Relaxed structures from a DFT study of these cases:
- the etch step (*Si)SiCl3 + Cl2(g) → *SiCl + SiCl4(g) (Cl2 breaking the last Si-Si back bond; once the site has reacted with 2 HCl) on Si(100)-(2×1), with one H on each dimer atom
- the etch step Cl2(g) → Cl (on a further Si and a further Si) + Cl (on a further Si), with the surface's Si-Si parted (the first reaction of Cl2 near the Si-Si back bond of (*Si)SiCl3; once the site has reacted with 2 HCl) on Si(100)-(2×1), with one H on each dimer atom

They can include metastable forms and reference structures, such as a clean host or a free molecule. Learned potentials proposed many of the starting structures, and made any amorphous part.

A slab (Cl5H25Si56), relaxed in r2SCAN+rVV10 with the first 32 atoms held:
86
Lattice="10.8715 0 0 0 10.8715 0 0 0 27.5" pbc="T T F"
H 0.806 0.806 6.005
H 6.239 0.804 6
H 1.912 1.912 6.005
H 7.35 1.914 6
H 3.524 3.524 6.005
H 8.957 3.522 6
H 4.63 4.63 6.005
H 10.068 4.632 6
H 0.804 6.239 6
H 6.242 6.242 6.005
H 7.348 7.348 6.005
H 1.914 7.35 6
H 3.522 8.957 6
H 8.959 8.959 6.005
H 4.632 10.068 6
H 10.066 10.066 6.005
Si 0 0 6.928
Si 5.436 0 6.928
Si 2.718 2.718 6.928
Si 8.154 2.718 6.928
Si 0 5.436 6.928
Si 5.436 5.436 6.928
Si 2.718 8.154 6.928
Si 8.154 8.154 6.928
Si 4.077 1.359 8.287
Si 9.513 1.359 8.287
Si 1.359 4.077 8.287
Si 6.795 4.077 8.287
Si 4.077 6.795 8.287
Si 9.513 6.795 8.287
Si 1.359 9.513 8.287
Si 6.795 9.513 8.287
Si 8.129 0.022 9.638
Si 5.444 2.693 9.645
Si 8.191 5.407 9.627
Si 2.686 5.456 9.647
Si 0.022 8.117 9.639
Si 5.414 8.17 9.635
Si 2.725 0.016 9.663
Si 0.005 2.735 9.653
Si 4.065 4.08 10.929
Si 6.821 6.792 10.892
Si 9.52 9.51 10.898
Si 1.394 1.427 11.015
Si 4.058 9.509 11.047
Si 6.784 1.356 11.071
Si 9.532 4.074 11.057
Si 1.335 6.77 11.094
Si 5.474 5.414 12.185
Si 8.153 8.158 12.218
Si 0.009 10.856 12.218
Si 8.181 2.715 12.428
Si 2.76 2.825 12.41
Si 2.698 8.155 12.44
Si 5.408 10.853 12.446
Si 10.825 5.43 12.523
Si 4.185 6.735 13.59
Si 9.529 1.216 13.671
Si 6.774 4.143 13.671
Si 9.394 6.881 13.745
Si 6.824 9.413 13.686
Si 1.269 9.559 13.717
Si 4.025 1.388 13.768
Si 1.286 3.998 13.901
H 3.442 5.654 14.292
Si 0.41 2.058 14.947
Si 7.586 5.959 14.937
Si 5.886 7.64 14.908
Si 10.326 8.676 14.941
Si 8.597 10.334 14.909
Si 2.201 0.454 14.951
Si 5.476 2.747 15.021
H 6.416 1.837 15.763
H 4.768 3.569 16.029
Si 1.581 4.994 16.055
H 10.86 2.313 16.349
H 5.484 8.036 16.288
H 8.233 10.721 16.301
H 2.549 0.069 16.35
H 7.852 5.597 16.353
H 10.663 8.353 16.353
Cl 2.397 6.845 16.459
Cl 10.512 5.199 16.697
Cl 2.473 3.702 17.38
Cl 7.845 2.548 17.489
Cl 9.154 2.788 19

A slab (Cl5H25Si56), relaxed in r2SCAN+rVV10 with the first 32 atoms held:
86
Lattice="10.8715 0 0 0 10.8715 0 0 0 27.5" pbc="T T F"
H 0.806 0.806 6.005
H 6.239 0.804 6
H 1.912 1.912 6.005
H 7.35 1.914 6
H 3.524 3.524 6.005
H 8.957 3.522 6
H 4.63 4.63 6.005
H 10.068 4.632 6
H 0.804 6.239 6
H 6.242 6.242 6.005
H 7.348 7.348 6.005
H 1.914 7.35 6
H 3.522 8.957 6
H 8.959 8.959 6.005
H 4.632 10.068 6
H 10.066 10.066 6.005
Si 0 0 6.928
Si 5.436 0 6.928
Si 2.718 2.718 6.928
Si 8.154 2.718 6.928
Si 0 5.436 6.928
Si 5.436 5.436 6.928
Si 2.718 8.154 6.928
Si 8.154 8.154 6.928
Si 4.077 1.359 8.287
Si 9.513 1.359 8.287
Si 1.359 4.077 8.287
Si 6.795 4.077 8.287
Si 4.077 6.795 8.287
Si 9.513 6.795 8.287
Si 1.359 9.513 8.287
Si 6.795 9.513 8.287
Si 8.129 0.022 9.638
Si 5.444 2.692 9.645
Si 8.19 5.407 9.626
Si 2.685 5.457 9.647
Si 0.022 8.117 9.639
Si 5.414 8.17 9.635
Si 2.725 0.016 9.664
Si 0.005 2.734 9.652
Si 4.065 4.08 10.929
Si 6.822 6.792 10.892
Si 9.521 9.511 10.899
Si 1.395 1.427 11.016
Si 4.058 9.508 11.047
Si 6.784 1.355 11.072
Si 9.532 4.073 11.055
Si 1.336 6.77 11.094
Si 5.475 5.414 12.185
Si 8.152 8.158 12.218
Si 0.01 10.856 12.219
Si 8.181 2.716 12.428
Si 2.759 2.826 12.41
Si 2.698 8.155 12.442
Si 5.407 10.853 12.446
Si 10.823 5.43 12.52
Si 4.186 6.734 13.591
Si 9.529 1.217 13.672
Si 6.774 4.143 13.671
Si 9.394 6.881 13.745
Si 6.823 9.413 13.686
Si 1.269 9.559 13.718
Si 4.025 1.388 13.768
Si 1.284 3.999 13.9
H 3.448 5.649 14.293
Si 0.41 2.06 14.949
Si 7.588 5.957 14.937
Si 5.888 7.639 14.909
Si 10.325 8.675 14.941
Si 8.598 10.334 14.908
Si 2.201 0.454 14.952
Si 5.489 2.732 15.02
H 6.443 1.808 15.725
Si 1.584 5.003 16.049
H 4.804 3.533 16.06
H 5.485 8.035 16.289
H 8.234 10.718 16.301
H 2.549 0.07 16.351
H 10.862 2.315 16.352
H 7.856 5.595 16.353
Cl 2.39 6.859 16.446
H 10.661 8.353 16.353
Cl 10.518 5.199 16.705
Cl 2.492 3.716 17.368
Cl 7.803 2.544 17.469
Cl 9.07 2.853 19.006

A slab (ClH25Si55), relaxed in r2SCAN+rVV10 with the first 32 atoms held:
81
Lattice="10.8715 0 0 0 10.8715 0 0 0 27.5" pbc="T T F"
H 0.806 0.806 6.005
H 6.239 0.804 6
H 1.912 1.912 6.005
H 7.35 1.914 6
H 3.524 3.524 6.005
H 8.957 3.522 6
H 4.63 4.63 6.005
H 10.068 4.632 6
H 0.804 6.239 6
H 6.242 6.242 6.005
H 7.348 7.348 6.005
H 1.914 7.35 6
H 3.522 8.957 6
H 8.959 8.959 6.005
H 4.632 10.068 6
H 10.066 10.066 6.005
Si 0 0 6.928
Si 5.436 0 6.928
Si 2.718 2.718 6.928
Si 8.154 2.718 6.928
Si 0 5.436 6.928
Si 5.436 5.436 6.928
Si 2.718 8.154 6.928
Si 8.154 8.154 6.928
Si 4.077 1.359 8.287
Si 9.513 1.359 8.287
Si 1.359 4.077 8.287
Si 6.795 4.077 8.287
Si 4.077 6.795 8.287
Si 9.513 6.795 8.287
Si 1.359 9.513 8.287
Si 6.795 9.513 8.287
Si 8.126 0.043 9.63
Si 0.013 2.723 9.65
Si 2.714 5.422 9.649
Si 0.009 8.148 9.624
Si 5.408 8.157 9.626
Si 2.734 10.865 9.646
Si 5.453 2.7 9.669
Si 8.168 5.42 9.655
Si 6.737 6.761 10.939
Si 9.506 9.542 10.897
Si 1.392 1.375 10.979
Si 4.047 4.034 10.993
Si 1.391 6.821 11.017
Si 4.083 9.508 11.035
Si 6.821 1.371 11.102
Si 9.524 4.042 11.066
Si 8.017 8.272 12.148
Si 0.01 10.863 12.237
Si 5.4 5.381 12.308
Si 10.652 5.702 12.309
Si 2.721 2.704 12.395
Si 2.737 8.149 12.429
Si 5.435 10.847 12.438
Si 8.22 2.72 12.517
Si 9.255 7.029 13.605
Si 4.165 6.786 13.719
Si 1.289 9.518 13.67
Si 6.847 9.495 13.734
Si 4.073 1.323 13.768
Si 9.672 1.283 13.769
Si 6.753 4.118 13.758
Cl 0.715 5.201 14.24
Si 2.225 3.503 14.53
H 3.376 5.931 14.652
Si 7.626 5.976 14.922
Si 5.943 7.699 14.942
Si 10.337 8.661 14.884
Si 8.671 10.385 14.929
Si 2.336 0.252 14.993
Si 0.639 1.914 15.129
Si 5.584 2.562 15.085
H 6.655 1.629 15.557
H 10.685 8.166 16.248
H 4.986 3.179 16.296
H 8.133 5.674 16.292
H 5.56 8.073 16.335
H 2.793 10.58 16.306
H 8.309 10.718 16.336
H 0.198 2.099 16.544

A slab (ClH25Si55), relaxed in r2SCAN+rVV10 with the first 32 atoms held:
81
Lattice="10.8715 0 0 0 10.8715 0 0 0 27.5" pbc="T T F"
H 0.806 0.806 6.006
H 6.239 0.804 6
H 1.912 1.912 6.006
H 7.35 1.914 6
H 3.524 3.524 6.006
H 8.957 3.522 6
H 4.63 4.63 6.006
H 10.068 4.632 6
H 0.804 6.239 6
H 6.242 6.242 6.006
H 7.348 7.348 6.006
H 1.914 7.35 6
H 3.522 8.957 6
H 8.959 8.959 6.006
H 4.632 10.068 6
H 10.066 10.066 6.006
Si 0 0 6.928
Si 5.436 0 6.928
Si 2.718 2.718 6.928
Si 8.154 2.718 6.928
Si 0 5.436 6.928
Si 5.436 5.436 6.928
Si 2.718 8.154 6.928
Si 8.154 8.154 6.928
Si 4.077 1.359 8.287
Si 9.513 1.359 8.287
Si 1.359 4.077 8.287
Si 6.795 4.077 8.287
Si 4.077 6.795 8.287
Si 9.513 6.795 8.287
Si 1.359 9.513 8.287
Si 6.795 9.513 8.287
Si 8.129 0.023 9.64
Si 5.448 2.694 9.649
Si 10.869 2.732 9.649
Si 8.172 5.414 9.624
Si 2.697 5.454 9.645
Si 0.031 8.117 9.638
Si 5.414 8.169 9.641
Si 2.728 0.016 9.665
Si 4.077 4.085 10.936
Si 6.806 6.786 10.914
Si 9.524 9.508 10.894
Si 1.393 1.43 11.01
Si 9.496 4.059 11.035
Si 6.781 1.35 11.079
Si 1.358 6.774 11.086
Si 4.066 9.514 11.053
Si 5.467 5.407 12.233
Si 8.157 8.161 12.217
Si 0.016 10.852 12.214
Si 2.758 2.834 12.397
Si 10.809 5.421 12.444
Si 8.164 2.706 12.451
Si 2.727 8.155 12.453
Si 5.413 10.853 12.468
Si 4.232 6.78 13.647
Si 9.531 1.196 13.673
Si 6.758 4.125 13.723
Si 9.423 6.867 13.704
Si 6.862 9.424 13.708
Si 1.284 9.56 13.708
Si 4.021 1.405 13.769
Si 1.181 3.954 13.819
H 3.507 5.829 14.51
Si 2.197 0.462 14.946
Si 0.399 2.058 14.941
Si 7.661 5.934 14.943
Si 5.971 7.649 14.936
Si 10.366 8.635 14.929
Si 8.641 10.316 14.929
Si 5.396 2.778 15.086
Cl 1.576 5.078 15.565
H 6.284 1.934 15.939
H 4.563 3.626 15.984
H 2.547 0.078 16.346
H 0 2.435 16.325
H 8.06 5.567 16.334
H 5.561 8.03 16.319
H 10.741 8.255 16.322
H 8.279 10.726 16.317

A slab (Cl5H25Si56), relaxed in r2SCAN+rVV10 with the first 32 atoms held:
86
Lattice="10.8715 0 0 0 10.8715 0 0 0 27.5" pbc="T T F"
H 0.806 0.806 6.005
H 6.239 0.804 6
H 1.912 1.912 6.005
H 7.35 1.914 6
H 3.524 3.524 6.005
H 8.957 3.522 6
H 4.63 4.63 6.005
H 10.068 4.632 6
H 0.804 6.239 6
H 6.242 6.242 6.005
H 7.348 7.348 6.005
H 1.914 7.35 6
H 3.522 8.957 6
H 8.959 8.959 6.005
H 4.632 10.068 6
H 10.066 10.066 6.005
Si 0 0 6.928
Si 5.436 0 6.928
Si 2.718 2.718 6.928
Si 8.154 2.718 6.928
Si 0 5.436 6.928
Si 5.436 5.436 6.928
Si 2.718 8.154 6.928
Si 8.154 8.154 6.928
Si 4.077 1.359 8.287
Si 9.513 1.359 8.287
Si 1.359 4.077 8.287
Si 6.795 4.077 8.287
Si 4.077 6.795 8.287
Si 9.513 6.795 8.287
Si 1.359 9.513 8.287
Si 6.795 9.513 8.287
Si 8.127 0.023 9.637
Si 5.441 2.694 9.646
Si 8.191 5.408 9.632
Si 2.686 5.455 9.648
Si 0.024 8.112 9.637
Si 5.415 8.171 9.636
Si 2.726 0.019 9.661
Si 0.003 2.736 9.653
Si 4.061 4.078 10.935
Si 6.817 6.79 10.898
Si 9.519 9.503 10.889
Si 1.394 1.427 11.011
Si 4.063 9.519 11.043
Si 6.781 1.357 11.069
Si 9.537 4.076 11.064
Si 1.339 6.769 11.096
Si 5.469 5.411 12.194
Si 8.156 8.156 12.218
Si 0.011 10.846 12.202
Si 8.175 2.716 12.424
Si 2.758 2.813 12.414
Si 2.703 8.165 12.428
Si 10.836 5.43 12.536
Si 5.412 10.857 12.452
Si 9.524 1.204 13.643
Si 4.177 6.747 13.588
Si 6.769 4.135 13.677
Si 9.397 6.881 13.747
Si 6.829 9.411 13.687
Si 1.27 9.559 13.707
Si 4.032 1.391 13.778
Si 1.291 3.984 13.918
H 3.384 5.701 14.284
Si 2.199 0.449 14.946
Si 0.393 2.038 14.929
Si 7.588 5.955 14.935
Si 5.887 7.641 14.909
Si 10.336 8.673 14.942
Si 8.602 10.337 14.909
Si 5.403 2.818 15.04
H 4.566 3.763 15.816
H 6.247 2.047 15.999
Si 1.605 4.871 16.124
H 2.532 0.057 16.346
H 10.803 2.281 16.321
H 7.879 5.587 16.344
H 5.486 8.065 16.279
H 10.702 8.339 16.346
H 8.241 10.764 16.293
Cl 2.546 6.642 16.645
Cl 10.544 5.183 16.76
Cl 2.393 3.47 17.408
Cl 5.232 5.616 18.203
Cl 6.902 4.972 19.092

A slab (Cl5H25Si56), relaxed in r2SCAN+rVV10 with the first 32 atoms held:
86
Lattice="10.8715 0 0 0 10.8715 0 0 0 27.5" pbc="T T F"
H 0.806 0.806 6.005
H 6.239 0.804 6
H 1.912 1.912 6.005
H 7.35 1.914 6
H 3.524 3.524 6.005
H 8.957 3.522 6
H 4.63 4.63 6.005
H 10.068 4.632 6
H 0.804 6.239 6
H 6.242 6.242 6.005
H 7.348 7.348 6.005
H 1.914 7.35 6
H 3.522 8.957 6
H 8.959 8.959 6.005
H 4.632 10.068 6
H 10.066 10.066 6.005
Si 0 0 6.928
Si 5.436 0 6.928
Si 2.718 2.718 6.928
Si 8.154 2.718 6.928
Si 0 5.436 6.928
Si 5.436 5.436 6.928
Si 2.718 8.154 6.928
Si 8.154 8.154 6.928
Si 4.077 1.359 8.287
Si 9.513 1.359 8.287
Si 1.359 4.077 8.287
Si 6.795 4.077 8.287
Si 4.077 6.795 8.287
Si 9.513 6.795 8.287
Si 1.359 9.513 8.287
Si 6.795 9.513 8.287
Si 8.129 0.022 9.638
Si 5.444 2.692 9.645
Si 8.19 5.409 9.627
Si 2.685 5.457 9.647
Si 0.022 8.117 9.639
Si 5.414 8.17 9.637
Si 2.727 0.015 9.664
Si 0.006 2.734 9.652
Si 4.065 4.08 10.928
Si 6.822 6.792 10.895
Si 9.52 9.509 10.899
Si 1.397 1.427 11.015
Si 4.058 9.509 11.05
Si 6.783 1.354 11.071
Si 9.532 4.075 11.053
Si 1.336 6.771 11.094
Si 5.475 5.411 12.184
Si 8.152 8.161 12.223
Si 0.014 10.852 12.215
Si 8.181 2.717 12.422
Si 2.764 2.822 12.41
Si 2.698 8.154 12.444
Si 5.406 10.854 12.45
Si 10.822 5.433 12.521
Si 4.187 6.73 13.591
Si 9.531 1.217 13.659
Si 6.77 4.135 13.668
Si 9.394 6.884 13.75
Si 6.822 9.416 13.694
Si 1.268 9.558 13.721
Si 4.035 1.398 13.775
Si 1.283 3.996 13.894
H 3.45 5.647 14.296
Si 2.208 0.454 14.948
Si 0.413 2.054 14.939
Si 7.586 5.951 14.931
Si 5.888 7.636 14.911
Si 10.322 8.681 14.95
Si 8.597 10.346 14.911
Si 5.503 2.727 15.039
H 6.451 1.843 15.778
H 4.791 3.563 16.034
Si 1.589 4.998 16.042
H 10.858 2.307 16.34
H 7.851 5.581 16.347
H 5.484 8.025 16.292
H 8.239 10.761 16.298
H 2.547 0.075 16.351
Cl 2.36 6.867 16.431
H 10.654 8.357 16.363
Cl 10.507 5.168 16.705
Cl 2.494 3.731 17.376
Cl 0.13 6.521 19.408
Cl 0.511 7.403 21.164

A slab (Cl5H25Si56), relaxed in r2SCAN+rVV10 with the first 32 atoms held:
86
Lattice="10.8715 0 0 0 10.8715 0 0 0 27.5" pbc="T T F"
H 0.806 0.806 6.005
H 6.239 0.804 6
H 1.912 1.912 6.005
H 7.35 1.914 6
H 3.524 3.524 6.005
H 8.957 3.522 6
H 4.63 4.63 6.005
H 10.068 4.632 6
H 0.804 6.239 6
H 6.242 6.242 6.005
H 7.348 7.348 6.005
H 1.914 7.35 6
H 3.522 8.957 6
H 8.959 8.959 6.005
H 4.632 10.068 6
H 10.066 10.066 6.005
Si 0 0 6.928
Si 5.436 0 6.928
Si 2.718 2.718 6.928
Si 8.154 2.718 6.928
Si 0 5.436 6.928
Si 5.436 5.436 6.928
Si 2.718 8.154 6.928
Si 8.154 8.154 6.928
Si 4.077 1.359 8.287
Si 9.513 1.359 8.287
Si 1.359 4.077 8.287
Si 6.795 4.077 8.287
Si 4.077 6.795 8.287
Si 9.513 6.795 8.287
Si 1.359 9.513 8.287
Si 6.795 9.513 8.287
Si 8.129 0.022 9.638
Si 5.444 2.692 9.645
Si 8.19 5.409 9.627
Si 2.685 5.457 9.647
Si 0.022 8.116 9.639
Si 5.414 8.17 9.636
Si 2.726 0.016 9.664
Si 0.006 2.734 9.652
Si 4.064 4.08 10.929
Si 6.821 6.792 10.895
Si 9.52 9.509 10.898
Si 1.397 1.429 11.016
Si 4.058 9.509 11.049
Si 6.783 1.354 11.07
Si 9.533 4.075 11.053
Si 1.336 6.77 11.094
Si 5.474 5.411 12.185
Si 8.152 8.16 12.223
Si 0.013 10.853 12.214
Si 8.181 2.717 12.421
Si 2.763 2.823 12.413
Si 2.698 8.153 12.443
Si 5.405 10.855 12.449
Si 10.823 5.432 12.521
Si 4.185 6.731 13.592
Si 9.531 1.217 13.658
Si 6.77 4.135 13.667
Si 9.394 6.883 13.749
Si 6.822 9.416 13.692
Si 1.268 9.559 13.719
Si 4.035 1.398 13.776
Si 1.283 3.999 13.898
H 3.447 5.65 14.299
Si 2.206 0.454 14.947
Si 0.412 2.055 14.939
Si 7.586 5.95 14.931
Si 5.888 7.636 14.909
Si 10.322 8.682 14.946
Si 8.597 10.346 14.908
Si 5.502 2.728 15.038
H 6.449 1.846 15.781
H 4.79 3.568 16.029
Si 1.575 4.994 16.052
H 2.544 0.071 16.35
H 10.857 2.304 16.341
H 7.849 5.58 16.346
H 5.485 8.026 16.291
H 8.239 10.76 16.296
Cl 2.366 6.86 16.44
H 10.655 8.359 16.359
Cl 10.508 5.169 16.718
Cl 2.498 3.714 17.365
Cl 1.183 6.182 19.947
Cl 0.308 4.467 20.45

A slab (Cl5H25Si56), relaxed in r2SCAN+rVV10 with the first 32 atoms held:
86
Lattice="10.8715 0 0 0 10.8715 0 0 0 27.5" pbc="T T F"
H 0.806 0.806 6.005
H 6.239 0.804 6
H 1.912 1.912 6.005
H 7.35 1.914 6
H 3.524 3.524 6.005
H 8.957 3.522 6
H 4.63 4.63 6.005
H 10.068 4.632 6
H 0.804 6.239 6
H 6.242 6.242 6.005
H 7.348 7.348 6.005
H 1.914 7.35 6
H 3.522 8.957 6
H 8.959 8.959 6.005
H 4.632 10.068 6
H 10.066 10.066 6.005
Si 0 0 6.928
Si 5.436 0 6.928
Si 2.718 2.718 6.928
Si 8.154 2.718 6.928
Si 0 5.436 6.928
Si 5.436 5.436 6.928
Si 2.718 8.154 6.928
Si 8.154 8.154 6.928
Si 4.077 1.359 8.287
Si 9.513 1.359 8.287
Si 1.359 4.077 8.287
Si 6.795 4.077 8.287
Si 4.077 6.795 8.287
Si 9.513 6.795 8.287
Si 1.359 9.513 8.287
Si 6.795 9.513 8.287
Si 8.129 0.022 9.639
Si 5.444 2.692 9.646
Si 8.192 5.407 9.625
Si 2.686 5.457 9.647
Si 0.022 8.119 9.64
Si 5.415 8.168 9.635
Si 2.725 0.016 9.664
Si 0.005 2.734 9.651
Si 4.065 4.081 10.929
Si 6.823 6.788 10.891
Si 9.52 9.512 10.903
Si 1.393 1.429 11.016
Si 4.058 9.507 11.046
Si 6.783 1.353 11.073
Si 9.532 4.072 11.054
Si 1.338 6.774 11.093
Si 5.48 5.408 12.185
Si 8.151 8.156 12.218
Si 0.009 10.86 12.224
Si 8.18 2.717 12.426
Si 2.759 2.826 12.409
Si 2.701 8.155 12.446
Si 5.401 10.852 12.447
Si 10.822 5.435 12.515
Si 4.195 6.732 13.589
Si 9.525 1.221 13.677
Si 6.768 4.13 13.676
Si 9.393 6.879 13.745
Si 6.822 9.411 13.684
Si 1.268 9.562 13.722
Si 4.026 1.397 13.769
Si 1.29 4.017 13.895
H 3.463 5.639 14.285
Si 0.416 2.073 14.939
Si 7.593 5.942 14.938
Si 5.898 7.632 14.911
Si 10.323 8.676 14.941
Si 8.593 10.332 14.909
Si 2.204 0.459 14.954
Si 5.531 2.677 15.031
H 6.499 1.732 15.656
Si 1.62 5.043 16.031
H 4.875 3.455 16.106
H 5.493 8.029 16.29
H 8.22 10.706 16.3
H 2.546 0.084 16.357
H 0.005 2.339 16.354
H 7.871 5.573 16.352
Cl 2.438 6.897 16.423
H 10.661 8.357 16.354
Cl 10.57 5.263 16.72
Cl 2.536 3.75 17.338
Cl 8.741 2.507 17.505
Cl 7.07 2.67 18.604
